Relaxed structures: Rh(111) on KBr(001) (rock salt structure)

The metal film is strained to fit the substrate, and the learned potential PET-MAD placed it. DFT then relaxed the substrate's upper half and the film's two nearest planes, with the rest of the film rigid.

The substrate's slab alone (12 Br and 12 K atoms), relaxed in r2SCAN+rVV10:
24
Lattice="4.6221 0 0 0 18.4884 0 0 0 27.1402" pbc="T T F"
Br 2.312 2.307 5.5
K 0.002 4.617 5.517
Br 2.312 6.929 5.5
K 0.002 9.239 5.517
Br 2.312 11.551 5.5
K 0.002 13.861 5.517
Br 2.312 16.173 5.5
K 0.002 18.483 5.517
Br 0 0 8.8
K 2.311 2.311 8.8
Br 0 4.622 8.8
K 2.311 6.933 8.8
Br 0 9.244 8.8
K 2.311 11.555 8.8
Br 0 13.866 8.8
K 2.311 16.177 8.8
K 4.594 0.039 12.032
K 4.592 4.581 12.033
K 4.587 9.223 12.038
K 4.589 13.89 12.039
Br 2.282 2.308 12.079
Br 2.274 6.887 12.127
Br 2.271 11.557 12.134
Br 2.276 16.226 12.127

The substrate's slab alone (12 Br and 12 K atoms), relaxed in r2SCAN+rVV10:
24
Lattice="4.6221 0 0 0 18.4884 0 0 0 27.1402" pbc="T T F"
Br 2.312 2.307 5.5
K 0.002 4.617 5.517
Br 2.312 6.929 5.5
K 0.002 9.239 5.517
Br 2.312 11.551 5.5
K 0.002 13.861 5.517
Br 2.312 16.173 5.5
K 0.002 18.483 5.517
Br 0 0 8.8
K 2.311 2.311 8.8
Br 0 4.622 8.8
K 2.311 6.933 8.8
Br 0 9.244 8.8
K 2.311 11.555 8.8
Br 0 13.866 8.8
K 2.311 16.177 8.8
K 0.001 0.001 12.086
Br 2.306 2.309 12.097
K 0.001 4.623 12.086
Br 2.306 6.932 12.097
K 0.001 9.245 12.086
Br 2.306 11.554 12.097
K 0.001 13.867 12.086
Br 2.306 16.176 12.097

The strained film alone (56 Rh atoms), relaxed in r2SCAN+rVV10:
56
Lattice="4.6221 0 0 0 18.4884 0 0 0 27.1402" pbc="T T F"
Rh 2.19 1.027 14.426
Rh 4.501 2.348 14.426
Rh 2.19 3.668 14.426
Rh 4.501 4.989 14.426
Rh 2.19 6.309 14.426
Rh 4.501 7.63 14.426
Rh 2.19 8.951 14.426
Rh 4.501 10.271 14.426
Rh 2.19 11.592 14.426
Rh 4.501 12.912 14.426
Rh 2.19 14.233 14.426
Rh 4.501 15.554 14.426
Rh 2.19 16.874 14.426
Rh 4.501 18.195 14.426
Rh 3.722 1.026 16.597
Rh 1.411 2.346 16.597
Rh 3.722 3.667 16.597
Rh 1.411 4.987 16.597
Rh 3.722 6.308 16.597
Rh 1.411 7.629 16.597
Rh 3.722 8.949 16.597
Rh 1.411 10.27 16.597
Rh 3.722 11.59 16.597
Rh 1.411 12.911 16.597
Rh 3.722 14.232 16.597
Rh 1.411 15.552 16.597
Rh 3.722 16.873 16.597
Rh 1.411 18.193 16.597
Rh 0.633 1.026 18.767
Rh 2.944 2.347 18.767
Rh 0.633 3.667 18.767
Rh 2.944 4.988 18.767
Rh 0.633 6.309 18.767
Rh 2.944 7.629 18.767
Rh 0.633 8.95 18.767
Rh 2.944 10.27 18.767
Rh 0.633 11.591 18.767
Rh 2.944 12.911 18.767
Rh 0.633 14.232 18.767
Rh 2.944 15.553 18.767
Rh 0.633 16.873 18.767
Rh 2.944 18.194 18.767
Rh 2.174 1.026 20.954
Rh 4.485 2.347 20.954
Rh 2.174 3.667 20.954
Rh 4.485 4.988 20.954
Rh 2.174 6.309 20.954
Rh 4.485 7.629 20.954
Rh 2.174 8.95 20.954
Rh 4.485 10.27 20.954
Rh 2.174 11.591 20.954
Rh 4.485 12.911 20.954
Rh 2.174 14.232 20.954
Rh 4.485 15.553 20.954
Rh 2.174 16.873 20.954
Rh 4.485 18.194 20.954
